Relaxed structures: Au3Pt on amorphous HfSiO4

The learned potential PET-MAD made the oxide and the electrode by melting and quenching. DFT then relaxed the atoms toward forces of 0.1 eV/Å.

A periodic stack of oxide and electrode (Au56Hf19O76Pt18Si19), relaxed in r2SCAN:
188
Lattice="10.5 0 0 0 10.5 0 0 0 27.1724" pbc="T T T"
O 3.385 5.602 0.001
O 5.286 3.545 0.069
Si 3.723 4.008 0.129
O 7.234 5.234 0.096
Si 6.904 3.653 0.236
Si 6.438 6.653 0.212
Si 2.91 9.831 0.283
O 3.326 8.271 0.35
O 0.187 5.913 0.726
O 7.41 7.811 0.729
O 6.725 0.141 0.858
Si 10.37 10.145 0.908
O 3.97 0.277 1.081
Si 3.664 6.825 1.051
O 1.533 10.132 1.178
O 5.251 6.638 1.347
O 10.127 1.076 1.641
O 7.593 3.153 1.601
O 3.248 3.592 1.637
O 9.642 9.005 1.749
Si 5.404 0.341 1.841
O 0.508 3.248 2.159
Hf 7.72 9.081 2.179
O 2.761 6.649 2.366
Hf 0.534 5.215 2.536
Hf 9.069 2.563 2.727
Hf 1.382 1.254 2.843
O 5.439 1.594 2.819
O 5.596 9.485 2.751
O 8.209 0.457 3.213
Si 3.292 3.703 3.235
O 9.38 4.503 3.635
O 2.968 2.185 3.79
O 2.157 4.699 3.795
O 0.544 6.784 3.893
O 7.364 8.049 3.879
O 4.696 4.015 3.959
O 1.465 10.243 3.992
O 0.041 1.865 4.245
O 4.921 6.744 4.438
Hf 2.827 6.695 4.468
O 3.371 8.597 4.506
O 7.929 2.539 4.584
Si 7.878 0.884 4.737
Hf 5.327 8.919 4.714
Hf 4.944 1.84 4.76
O 6.413 0.353 5.122
Si 0.07 7.038 5.436
Si 7.648 7.435 5.381
O 4.027 0.2 5.516
O 7.392 5.788 5.471
Hf 8.916 4.292 5.614
Hf 5.292 5.117 5.662
O 9.186 7.839 5.683
O 9.004 0.445 5.81
Si 10.306 1.444 5.827
Hf 2.23 9.786 5.753
O 1.401 7.825 5.939
O 5.609 3.143 6.09
O 3.408 5.573 6.132
O 10.328 5.569 6.053
O 6.485 8.172 6.212
O 1.069 0.737 6.486
O 9.902 2.834 6.524
Pt 3.279 6.045 8.219
Au 6.002 5.113 8.444
Au 5.992 2.244 8.539
Au 3.092 8.708 8.475
Au 3.524 3.472 8.729
Pt 8.704 5.011 8.722
Au 0.908 4.959 8.817
Au 5.923 9.951 8.8
Au 3.513 0.772 8.909
Au 8.769 2.231 8.858
Au 0.809 10.06 9.108
Au 1.027 2.244 9.193
Au 8.629 9.953 9.163
Au 10.475 7.414 9.318
Pt 7.794 7.418 9.358
Au 5.163 7.348 9.703
Au 7.146 3.946 10.674
Pt 2.667 6.72 10.7
Au 7.225 1.194 10.952
Pt 4.69 2.307 11.033
Au 9.976 3.841 10.972
Au 2.33 3.985 11.191
Pt 9.955 0.9 11.287
Au 6.669 9.044 11.359
Pt 3.773 9.138 11.384
Au 2.241 1.011 11.487
Au 0.925 8.823 11.591
Au 9.048 7.381 11.842
Au 6.424 6.299 12.018
Au 0.789 5.805 12.758
Au 3.853 5.452 12.966
Au 6.03 3.569 13.116
Au 8.604 4.748 13.136
Au 5.798 0.747 13.264
Pt 8.404 1.953 13.366
Au 3.399 2.674 13.449
Au 0.521 2.816 13.369
Pt 2.635 7.854 13.444
Au 8.334 9.659 13.492
Au 5.462 8.378 13.684
Pt 3.272 10.428 13.806
Au 0.45 10.474 13.76
Au 9.223 7.092 14.627
Pt 6.622 6.003 14.745
Au 2.087 4.249 15.397
Pt 1.304 6.775 15.427
Pt 4.717 4.158 15.484
Pt 4.017 6.748 15.483
Pt 7.361 3.496 15.561
Au 9.928 4.521 15.569
Au 1.905 1.56 15.745
Au 7.161 0.694 15.759
Pt 4.602 1.532 15.769
Au 9.688 1.784 15.871
Au 7.088 8.381 15.995
Au 1.85 9.322 15.96
Au 4.545 9.378 16.112
Au 9.644 9.468 16.09
Pt 8.198 5.951 17.183
Pt 5.585 5.827 17.43
Au 5.746 3.151 17.93
Au 0.402 5.898 17.901
Au 8.488 3.35 18.041
Au 0.787 3.251 18.074
Au 0.741 0.596 18.239
Au 3.223 4.52 18.177
Au 3.13 7.123 18.244
Au 5.762 0.476 18.326
Au 8.49 0.585 18.308
Au 3.287 1.858 18.361
Au 8.493 8.34 18.437
Au 5.717 8.265 18.542
Au 0.713 8.459 18.462
Au 3.246 9.725 18.712
O 9.365 4.096 20.316
O 9.278 6.811 20.718
O 10.182 1.01 20.899
O 2.229 2.177 20.89
Hf 0.304 2.855 21.069
O 7.034 5.257 21.142
Si 8.629 5.312 21.08
O 7.748 0.452 21.785
O 3.934 3.965 21.908
O 6.183 2.59 22.127
Si 9.253 0.851 22.219
Si 2.88 2.825 22.219
Si 9.925 6.94 22.245
O 1.008 7.133 22.386
Hf 5.764 4.515 22.489
O 9.383 5.387 22.599
Si 6.554 1.137 22.66
O 9.356 2.472 22.697
O 1.43 3.573 22.734
O 5.316 0.134 22.826
O 9.121 8.013 23.127
O 9.869 10.454 23.369
O 3.178 1.881 23.529
O 2.091 9.567 23.576
O 4.626 5.855 23.679
O 6.668 7.478 23.657
O 7.042 4.395 24.032
Hf 2.161 7.47 23.966
O 7.347 1.432 24.123
Hf 3.855 10.486 24.151
O 4.12 8.266 24.321
Hf 8.474 3.259 24.443
Si 5.293 7.111 24.425
Si 8.064 7.935 24.361
Hf 1.435 3.479 24.806
O 1.621 5.669 24.849
Hf 0.609 10.27 24.864
O 0.564 1.759 25.019
O 7.75 9.328 25.12
O 10.049 4.25 25.332
O 0.81 8.045 25.313
O 8.693 6.873 25.407
O 5.208 0.295 25.612
Hf 7.048 0.452 25.925
Hf 10.462 6.223 25.98
O 5.689 6.961 25.988
O 2.563 10.339 25.975
O 2.837 3.279 26.196
O 7.597 2.648 26.284
O 9.951 10.2 26.554

A periodic stack of oxide and electrode (Au56Hf19O76Pt18Si19), relaxed in r2SCAN:
188
Lattice="10.5 0 0 0 10.5 0 0 0 26.9358" pbc="T T T"
Si 2.131 7.178 0.015
Hf 6.016 3.029 0.096
O 4.291 10.263 0.139
O 9.302 8.181 0.246
O 6.032 6.438 0.252
O 9.54 0.652 0.509
O 6.573 8.975 0.512
Si 5.747 10.332 0.844
O 4.457 4.387 0.949
O 2.079 8.571 0.859
Hf 2.63 0.172 1.281
O 9.393 5.951 1.396
O 2.381 6.154 1.403
Si 6.102 7.623 1.361
O 0.59 3.703 1.588
O 3.153 2 1.666
O 6.928 3.744 1.821
Hf 2.51 3.916 1.78
O 4.648 7.909 1.965
Si 9.758 0.719 2.132
O 5.724 0.21 2.379
O 7.263 7.397 2.418
O 0.879 0.487 2.514
Hf 9.4 4.089 2.55
Hf 9.115 7.932 2.584
O 9.007 9.876 2.63
O 9.225 2.102 2.746
Hf 2.76 7.605 2.778
O 3.094 9.692 3.098
Si 6.345 4.158 3.317
O 5.477 5.546 3.314
O 0.766 7.905 3.303
O 2.661 4.096 3.692
O 5.526 2.931 3.957
O 10.363 5.034 3.963
Hf 5.196 9.888 4.124
O 7.718 4.474 4.167
Hf 1.888 0.334 4.445
O 3.473 6.792 4.401
Si 5.082 6.544 4.58
O 9.119 7.923 4.575
O 5.657 8.064 4.602
O 1.435 2.132 4.906
Si 0.192 8.113 4.873
O 3.798 0.507 5.122
O 6.405 0.426 5.224
Si 2.326 3.476 5.157
O 0.766 9.532 5.375
Si 0.161 5.367 5.52
Hf 5.273 2.099 5.735
O 0.716 6.886 5.759
O 5.693 5.784 5.861
O 3.628 3.173 6.028
O 1.381 4.453 6.041
Hf 7.369 4.844 6.29
O 9.324 5.162 6.372
O 6.777 3.063 6.542
Au 7.852 10.411 6.766
Au 10.022 1.372 8.097
Au 1.197 9.556 8.394
Au 2.237 1.581 8.515
Au 9.926 6.778 8.607
Au 4.936 1.329 8.748
Au 2.139 4.338 8.657
Au 7.276 6.893 8.702
Au 2.073 7.018 8.7
Au 3.846 9.313 8.684
Pt 9.092 9.407 8.795
Au 9.984 4.017 8.902
Au 4.678 6.568 8.936
Pt 6.486 9.493 8.926
Au 7.315 4.232 9.277
Au 7.584 1.517 9.403
Au 4.677 3.929 9.569
Au 10.151 1.859 10.784
Pt 5.428 8.294 10.969
Au 2.744 0.285 11.085
Au 2.395 2.905 11.087
Pt 0.273 6.703 11.115
Au 8.412 8.091 11.077
Au 0.2 9.597 11.088
Pt 2.689 5.556 11.159
Pt 2.716 8.166 11.179
Au 5.096 1.803 11.591
Au 9.244 4.42 11.553
Au 6.833 5.964 11.693
Au 7.073 10.417 11.688
Au 4.763 4.419 12.514
Pt 4.361 7.003 13.015
Pt 4.461 9.753 13.029
Au 1.049 4.204 13.119
Au 8.783 1.435 13.155
Au 1.014 1.514 13.195
Au 7.348 3.729 13.355
Au 9.17 6.543 13.42
Pt 1.591 6.801 13.378
Pt 6.818 8.247 13.436
Pt 1.708 9.439 13.442
Pt 9.427 9.312 13.571
Au 3.543 2.437 13.87
Au 6.107 1.259 14.227
Pt 3.181 5.153 14.968
Pt 3.265 7.938 15.306
Au 3.312 0.185 15.385
Au 5.54 3.782 15.408
Au 9.24 2.771 15.507
Au 0.32 5.334 15.514
Au 5.646 6.581 15.46
Pt 0.487 8.063 15.509
Pt 0.528 0.262 15.609
Au 8.033 5.205 15.647
Pt 5.736 9.359 15.588
Au 8.244 0.197 15.726
Au 1.554 2.879 15.684
Au 8.217 7.938 15.796
Au 5.174 1.4 17.208
Au 2.37 6.415 17.433
Au 3.749 3.925 17.685
Au 2.297 9.128 17.659
Au 2.516 1.36 17.809
Au 10.329 1.602 17.981
Pt 9.023 4.075 17.983
Au 10.217 6.628 17.986
Au 10.183 9.363 17.977
Au 6.401 4.03 18.09
Au 4.893 9.247 18.146
Au 7.67 1.588 18.15
Au 4.92 6.482 18.224
Au 7.531 9.318 18.181
Au 1.129 4.096 18.252
Au 7.577 6.562 18.283
O 2.445 2.167 20.466
O 5.056 3.162 20.537
O 4.528 0.517 20.653
O 3.438 8.503 20.654
Si 3.997 2.016 20.849
O 7.729 2.579 21.332
O 2.228 6.03 21.45
Si 3.391 7.15 21.478
O 4.892 6.517 21.594
O 10.259 1.669 21.82
Hf 3.968 9.815 22.12
Hf 1.567 1.878 22.21
Hf 6.148 3.196 22.174
O 8.325 9.965 22.397
O 3.914 2.058 22.595
O 1.985 10.4 22.648
Hf 8.553 1.39 22.654
O 6.885 5.151 22.771
Si 1.558 5.385 22.793
O 5.82 9.338 22.788
O 1.788 3.797 22.895
O 0.04 5.854 22.96
Si 5.431 5.876 22.975
O 3.167 7.889 22.99
O 4.615 4.463 23.091
Si 7.349 9.001 23.228
O 7.846 7.483 23.266
O 6.482 1.651 23.465
Hf 8.726 5.724 23.681
O 8.807 3.604 23.84
O 2.52 5.737 24.108
O 5.016 6.817 24.238
O 3.924 10.182 24.278
O 1.821 1.809 24.382
Hf 3.541 3.403 24.414
Si 3.381 7.106 24.482
Hf 1.871 10.094 24.666
Hf 5.626 0.449 24.826
O 8.834 1.243 24.787
O 7.283 9.571 24.822
O 10.492 9.57 24.929
Si 8.924 2.804 25.253
O 2.435 8.175 25.334
O 4.701 2.126 25.453
O 5.228 4.492 25.601
O 8.868 6.004 25.599
Si 1.339 2.32 25.902
O 10.387 2.976 25.916
Hf 8.969 9.908 26.058
O 7.75 3.287 26.226
O 2.409 3.493 26.187
O 3.548 6.462 26.228
O 0.741 6.548 26.414
O 1.611 0.805 26.509
O 6.503 0.961 26.831
Si 4.793 5.521 26.772
Si 9.684 6.603 26.86

A periodic stack of oxide and electrode (Au56Hf19O76Pt18Si19), relaxed in r2SCAN:
188
Lattice="10.5 0 0 0 10.5 0 0 0 27.7997" pbc="T T T"
Si 9.13 9.067 0.231
O 2.198 3.422 0.421
O 5.749 7.916 0.423
O 8.848 0.171 0.49
Hf 7.779 4.412 0.551
O 1.547 0.598 0.745
O 4.564 1.974 1.027
Hf 0.396 4.626 1.045
O 2.924 8.051 1.259
O 7.389 2.395 1.454
Si 7.856 0.81 1.586
O 8.916 8.172 1.554
Hf 4.989 9.2 1.7
O 6.502 10.457 1.734
Hf 2.437 1.95 1.801
O 6.035 4.745 1.882
O 9.062 5.31 1.887
O 0.664 3.048 2.393
O 0.923 6.452 2.363
Si 2.167 7.504 2.615
O 3.513 10.455 2.634
Hf 5.601 2.833 2.657
O 8.761 0.732 2.994
Hf 9.363 6.97 3.04
O 3.613 3.116 3.197
O 1.415 8.89 3.174
O 5.635 8.211 3.303
Hf 5.59 6.077 3.475
O 3.304 6.95 3.664
Si 2.363 10.127 3.748
O 1.724 1.167 3.794
O 7.49 6.579 3.769
O 5.779 1.461 4.008
Hf 10.218 2.314 4.062
O 8.945 8.72 4.143
O 8.503 3.212 4.339
O 6.041 4.186 4.363
Si 8.86 10.308 4.385
O 10.009 6.095 4.958
O 10.014 0.616 5.125
Hf 2.863 2.844 5.055
Hf 6.919 8.268 5.107
O 2.919 9.59 5.13
O 7.475 10.305 5.221
O 0.847 3.384 5.295
Si 7.304 3.707 5.319
O 5.404 6.738 5.404
O 3.047 4.599 5.787
Hf 3.801 7.93 5.78
Hf 5.749 0.856 5.88
O 3.935 1.644 6.118
O 5.383 9.266 6.093
O 7.887 4.908 6.222
Hf 1.196 5.34 6.182
O 6.806 2.544 6.319
Si 8.937 6.136 6.267
O 2.112 7.061 6.426
O 8.099 7.48 6.472
O 10.07 5.912 7.398
Pt 2.853 7.313 8.443
Au 9.871 0.031 8.582
Au 4.319 1.192 8.628
Au 1.53 2.023 8.558
Au 3.601 4.037 8.636
Au 5.356 6.167 8.561
Au 2.168 9.903 8.56
Au 7.079 0.578 8.658
Au 9.193 2.714 8.747
Au 6.375 3.403 8.659
Au 0.963 4.662 8.865
Au 0.113 7.888 8.871
Au 6.185 7.922 10.651
Pt 3.418 8.494 10.745
Au 6.87 5.143 10.77
Pt 5.462 0.1 10.859
Pt 4.053 5.808 10.92
Au 8.954 7.129 10.908
Au 8.306 9.839 10.896
Pt 2.765 0.749 10.988
Au 0.028 1.468 11.017
Au 7.541 2.224 11.015
Pt 4.785 2.969 10.961
Au 9.656 4.378 10.956
Pt 1.424 6.432 10.979
Pt 2.106 3.563 11.053
Pt 0.744 9.184 11.09
Au 5.021 9.065 13.108
Au 7.138 0.453 13.244
Au 4.395 1.377 13.234
Au 8.534 5.653 13.246
Au 5.813 6.347 13.167
Pt 3.028 7.035 13.169
Pt 0.24 7.492 13.196
Pt 1.628 1.93 13.269
Au 9.288 2.582 13.279
Au 6.487 3.531 13.259
Au 3.673 4.223 13.274
Au 0.851 4.731 13.256
Pt 2.196 9.777 13.259
Au 9.83 10.147 13.288
Au 9.103 7.375 15.444
Au 6.386 7.991 15.425
Pt 2.808 0.871 15.532
Pt 6.982 5.194 15.548
Au 1.437 6.503 15.521
Au 3.491 8.637 15.543
Au 5.598 0.214 15.567
Au 0.015 1.574 15.602
Au 7.665 2.373 15.588
Au 4.856 3.023 15.608
Au 2.059 3.63 15.618
Au 9.736 4.503 15.562
Au 4.22 5.886 15.557
Au 0.697 9.308 15.621
Pt 8.37 10.116 15.618
Pt 8.135 4.051 17.823
Pt 3.99 10.369 17.814
Au 5.379 4.604 17.886
Au 2.529 5.298 17.935
Au 7.588 6.849 17.882
Au 4.784 7.709 17.879
Au 1.166 0.548 18.048
Au 8.863 1.288 18.033
Au 3.252 2.567 18.035
Au 0.361 3.336 17.986
Au 10.288 6.153 17.968
Au 1.798 8.268 18.047
Au 9.56 8.987 18.012
Au 6.83 9.691 18.006
Au 6.094 1.901 18.092
Au 5.887 6.265 19.963
Au 3.229 6.995 19.972
Au 3.077 0.673 20.163
O 0.662 4.853 20.726
O 9.021 6.824 21.022
O 7.811 9.677 21.038
O 8.625 4.211 21.101
O 3.18 3.572 21.202
Si 9.717 5.383 21.331
O 5.669 0.794 21.73
Si 1.936 4.475 21.701
O 6.156 3.599 21.799
Si 7.23 0.397 21.927
O 8.107 1.764 21.865
Si 7.731 3.324 22.109
Hf 4.623 2.475 22.187
O 2.485 5.938 22.222
Hf 8.101 8.114 22.248
O 10.033 5.465 22.9
O 1.335 3.67 22.993
O 6.401 7.376 22.967
O 2.352 8.455 23.017
O 7.493 10.178 23.429
Si 2.496 6.927 23.512
O 2.628 1.508 23.594
O 8.066 3.711 23.664
O 9.41 7.863 23.722
O 3.838 3.679 23.872
O 5.752 2.03 24.099
Si 2.317 3.041 24.091
Hf 2.803 10.054 24.07
Si 10.085 6.451 24.155
O 3.995 6.762 24.189
Si 5.617 6.854 24.286
O 4.673 9.833 24.419
O 1.201 6.585 24.49
O 6.241 5.321 24.558
Hf 6.24 0.305 24.872
Si 7.772 4.656 24.941
O 9.014 5.679 25.181
Hf 5.123 3.532 25.485
O 1.805 3.405 25.568
O 6.071 7.681 25.599
O 2.092 9.71 25.766
O 7.153 3.743 26.178
O 4.138 1.974 26.276
O 3.906 4.69 26.527
O 6.278 0.778 26.827
Si 2.365 4.306 26.839
O 8.015 8.62 26.922
Si 6.797 7.542 27.073
O 1.361 5.488 27.284
O 7.356 6.069 27.372
Si 4.795 1.078 27.451
O 0.137 8.822 27.55
O 9.543 3.794 27.748
Hf 1.992 9.429 27.706
O 4.078 10.158 27.757
